Relaxed structures: LiGe2

A uniaxial stress strained LiGe2 along [0001]. Positive strain is tensile. The atoms and the rest of the lattice relaxed, so that the only stress is the imposed one.

LiGe2 (R-3m), relaxed in r2SCAN (VASP) (doubtful):
{"group": "R-3m", "cell": {"a": 3.923, "c": 13.327}, "sites": [["Ge", "6c", 0, 0, 0.2045], ["Li", "3a", 0, 0, 0]]}

LiGe2 (R-3m), relaxed in LDA (GPAW):
{"group": "R-3m", "cell": {"a": 3.856, "c": 12.861}, "sites": [["Ge", "6c", 0, 0, 0.2091], ["Li", "3a", 0, 0, 0]]}

LiGe2 (R-3m), +1% uniaxial strain along [0001], relaxed in r2SCAN (VASP) (doubtful):
{"group": "R-3m", "cell": {"a": 3.921, "c": 13.458}, "sites": [["Ge", "6c", 0, 0, 0.204], ["Li", "3a", 0, 0, 0]]}

LiGe2 (R-3m), +1% uniaxial strain along [0001], relaxed in PBEsol (Quantum ESPRESSO):
{"group": "R-3m", "cell": {"a": 3.881, "c": 13.186}, "sites": [["Ge", "6c", 0, 0, 0.2081], ["Li", "3a", 0, 0, 0]]}

LiGe2 (R-3m), +1% uniaxial strain along [0001], relaxed in LDA (GPAW):
{"group": "R-3m", "cell": {"a": 3.852, "c": 12.99}, "sites": [["Ge", "6c", 0, 0, 0.2086], ["Li", "3a", 0, 0, 0]]}

LiGe2 (R-3m), +2% uniaxial strain along [0001], relaxed in r2SCAN (VASP) (doubtful):
{"group": "R-3m", "cell": {"a": 3.919, "c": 13.592}, "sites": [["Ge", "6c", 0, 0, 0.2036], ["Li", "3a", 0, 0, 0]]}

LiGe2 (R-3m), +2% uniaxial strain along [0001], relaxed in PBEsol (Quantum ESPRESSO):
{"group": "R-3m", "cell": {"a": 3.878, "c": 13.316}, "sites": [["Ge", "6c", 0, 0, 0.2077], ["Li", "3a", 0, 0, 0]]}

LiGe2 (R-3m), +2% uniaxial strain along [0001], relaxed in LDA (GPAW):
{"group": "R-3m", "cell": {"a": 3.849, "c": 13.119}, "sites": [["Ge", "6c", 0, 0, 0.2082], ["Li", "3a", 0, 0, 0]]}

LiGe2 (R-3m), +3% uniaxial strain along [0001], relaxed in r2SCAN (VASP) (doubtful):
{"group": "R-3m", "cell": {"a": 3.918, "c": 13.725}, "sites": [["Ge", "6c", 0, 0, 0.2031], ["Li", "3a", 0, 0, 0]]}

LiGe2 (R-3m), +3% uniaxial strain along [0001], relaxed in PBEsol (Quantum ESPRESSO):
{"group": "R-3m", "cell": {"a": 3.875, "c": 13.447}, "sites": [["Ge", "6c", 0, 0, 0.2073], ["Li", "3a", 0, 0, 0]]}

LiGe2 (R-3m), +3% uniaxial strain along [0001], relaxed in LDA (GPAW):
{"group": "R-3m", "cell": {"a": 3.845, "c": 13.247}, "sites": [["Ge", "6c", 0, 0, 0.2077], ["Li", "3a", 0, 0, 0]]}

LiGe2 (R-3m), +3% uniaxial strain along [0001], other dimensions held, relaxed in r2SCAN (VASP) (doubtful):
{"group": "R-3m", "cell": {"a": 3.922, "c": 13.725}, "sites": [["Ge", "6c", 0, 0, 0.203], ["Li", "3a", 0, 0, 0]]}

LiGe2 (R-3m), +3% uniaxial strain along [0001], other dimensions held, relaxed in PBEsol (Quantum ESPRESSO):
{"group": "R-3m", "cell": {"a": 3.885, "c": 13.447}, "sites": [["Ge", "6c", 0, 0, 0.2071], ["Li", "3a", 0, 0, 0]]}

LiGe2 (R-3m), +3% uniaxial strain along [0001], other dimensions held, relaxed in LDA (GPAW):
{"group": "R-3m", "cell": {"a": 3.856, "c": 13.247}, "sites": [["Ge", "6c", 0, 0, 0.2075], ["Li", "3a", 0, 0, 0]]}
